Relaxed crystal structures

Cr3Te4 (C2/m), relaxed in r2SCAN:
{"group": "C2/m", "cell": {"a": 14.253, "b": 4.002, "c": 6.98, "beta": 118.06}, "sites": [["Cr", "2a", 0, 0, 0], ["Cr", "4i", 0.2593, 0, 0.2775], ["Te", "4i", 0.1226, 0, 0.453], ["Te", "4i", 0.3666, 0, 0.026]]}

MnRhTe (F-43m), relaxed in r2SCAN:
{"group": "F-43m", "cell": {"a": 6.138}, "sites": [["Mn", "4a", 0, 0, 0], ["Te", "4b", 0.5, 0.5, 0.5], ["Rh", "4c", 0.25, 0.25, 0.25]]}

CuCr2Te4 (Fd-3m), relaxed in r2SCAN:
{"group": "Fd-3m", "origin": 2, "cell": {"a": 11.203}, "sites": [["Cu", "8a", 0.125, 0.125, 0.125], ["Cr", "16d", 0.5, 0.5, 0.5], ["Te", "32e", 0.2564, 0.2564, 0.2564]]}

LiCrTe2 (I41/amd), relaxed in r2SCAN:
{"group": "I4_1/amd", "origin": 2, "cell": {"a": 5.68, "c": 11.742}, "sites": [["Li", "4a", 0, 0.75, 0.125], ["Cr", "4b", 0, 0.25, 0.375], ["Te", "8e", 0, 0.25, 0.1423]]}

CuMnTe2 (I-42d), relaxed in r2SCAN:
{"group": "I-42d", "cell": {"a": 6.067, "c": 12.065}, "sites": [["Cu", "4a", 0, 0, 0], ["Mn", "4b", 0, 0, 0.5], ["Te", "8d", 0.2327, 0.25, 0.125]]}

NiCr4Te4 (P-43m), relaxed in r2SCAN:
{"group": "P-43m", "cell": {"a": 5.829}, "sites": [["Ni", "1a", 0, 0, 0], ["Cr", "4e", 0.2558, 0.2558, 0.2558], ["Te", "4e", 0.7464, 0.7464, 0.7464]]}

Mn2PdRhTe2 (P-4m2), relaxed in r2SCAN:
{"group": "P-4m2", "cell": {"a": 4.389, "c": 6.264}, "sites": [["Rh", "1a", 0, 0, 0], ["Pd", "1c", 0.5, 0.5, 0.5], ["Mn", "2g", 0, 0.5, 0.2445], ["Te", "2g", 0, 0.5, 0.7573]]}

CrTe (P63/mmc), relaxed in r2SCAN:
{"group": "P6_3/mmc", "cell": {"a": 4.13, "c": 6.442}, "sites": [["Cr", "2a", 0, 0, 0], ["Te", "2c", "1/3", "2/3", 0.25]]}

CrTe (P63/mmc), relaxed in r2SCAN:
{"group": "P6_3/mmc", "cell": {"a": 4.076, "c": 13.167}, "sites": [["Cr", "4f", "1/3", "2/3", 0.1264], ["Te", "2a", 0, 0, 0], ["Te", "2d", "1/3", "2/3", 0.75]]}

CrTe (R-3m), relaxed in r2SCAN:
{"group": "R-3m", "cell": {"a": 4.094, "c": 29.436}, "sites": [["Cr", "3b", 0, 0, 0.5], ["Cr", "6c", 0, 0, 0.3896], ["Te", "3a", 0, 0, 0], ["Te", "6c", 0, 0, 0.2216]]}
